Relaxed surfaces of RuAl2 (I4/mmm)

Miller indices refer to the conventional cell with roughly a = 3.1 Å, c = 8.4 Å. A slab's termination, or an adsorbate's site, needn't be the most stable one. Unless it was free, the lattice is the bulk crystal's, which may come from another functional.

A (001) slab (6 Al and 3 Ru atoms), relaxed in r2SCAN:
9
Lattice="3.1219 0 0 0 3.1219 0 0 0 25.5522" pbc="T T F"
Al 0 0 7.271
Ru 1.561 1.561 8.556
Al 0 0 9.918
Al 1.561 1.561 11.443
Ru 0 0 12.776
Al 1.561 1.561 14.109
Al 0 0 15.634
Ru 1.561 1.561 16.996
Al 0 0 18.281

A (001) slab with CO added as an adsorbate (24 Al, 1 C, 1 O and 12 Ru atoms), relaxed in r2SCAN with the first 20 atoms held:
38
Lattice="6.2438 0 0 0 6.2438 0 0 0 25.5522" pbc="T T F"
Al 0 0 6.021
Al 3.122 0 6.021
Al 0 3.122 6.021
Al 3.122 3.122 6.021
Ru 1.561 1.561 7.306
Ru 4.683 1.561 7.306
Ru 1.561 4.683 7.306
Ru 4.683 4.683 7.306
Al 0 0 8.668
Al 3.122 0 8.668
Al 0 3.122 8.668
Al 3.122 3.122 8.668
Al 1.561 1.561 10.193
Al 4.683 1.561 10.193
Al 1.561 4.683 10.193
Al 4.683 4.683 10.193
Ru 0 0 11.526
Ru 3.122 0 11.526
Ru 0 3.122 11.526
Ru 3.122 3.122 11.526
Al 1.561 1.552 12.926
Al 4.683 1.566 12.885
Al 1.561 4.693 12.922
Al 4.683 4.675 12.854
Al 3.154 3.135 14.452
Al 6.212 3.135 14.452
Al 3.194 6.22 14.468
Al 6.172 6.22 14.468
Ru 1.561 1.527 15.547
Ru 1.561 4.687 15.646
Ru 4.683 1.592 15.796
Ru 4.683 4.675 15.895
Al 0.175 3.066 17.142
Al 2.947 3.065 17.142
Al 0.062 0.052 17.171
Al 3.06 0.052 17.171
C 1.561 1.151 17.849
O 1.561 2.55 18.361

A (001) slab with CO added as an adsorbate (24 Al, 1 C, 1 O and 12 Ru atoms), relaxed in r2SCAN with the first 20 atoms held:
38
Lattice="6.2438 0 0 0 6.2438 0 0 0 25.5522" pbc="T T F"
Al 0 0 6.021
Al 3.122 0 6.021
Al 0 3.122 6.021
Al 3.122 3.122 6.021
Ru 1.561 1.561 7.306
Ru 4.683 1.561 7.306
Ru 1.561 4.683 7.306
Ru 4.683 4.683 7.306
Al 0 0 8.668
Al 3.122 0 8.668
Al 0 3.122 8.668
Al 3.122 3.122 8.668
Al 1.561 1.561 10.193
Al 4.683 1.561 10.193
Al 1.561 4.683 10.193
Al 4.683 4.683 10.193
Ru 0 0 11.526
Ru 3.122 0 11.526
Ru 0 3.122 11.526
Ru 3.122 3.122 11.526
Al 1.557 1.557 12.863
Al 4.687 1.556 12.863
Al 1.556 4.687 12.863
Al 4.687 4.687 12.864
Al 0 0 14.402
Al 3.12 0 14.377
Al -0.001 3.121 14.377
Al 3.121 3.122 14.379
Ru 1.554 1.555 15.726
Ru 4.688 1.554 15.725
Ru 1.554 4.688 15.726
Ru 4.688 4.689 15.724
Al 3.122 3.121 17.008
Al 6.242 3.121 17.017
Al 3.121 6.243 17.017
Al -0.001 6.243 17.116
C 0.015 6.229 19.105
O 0.025 6.219 20.251
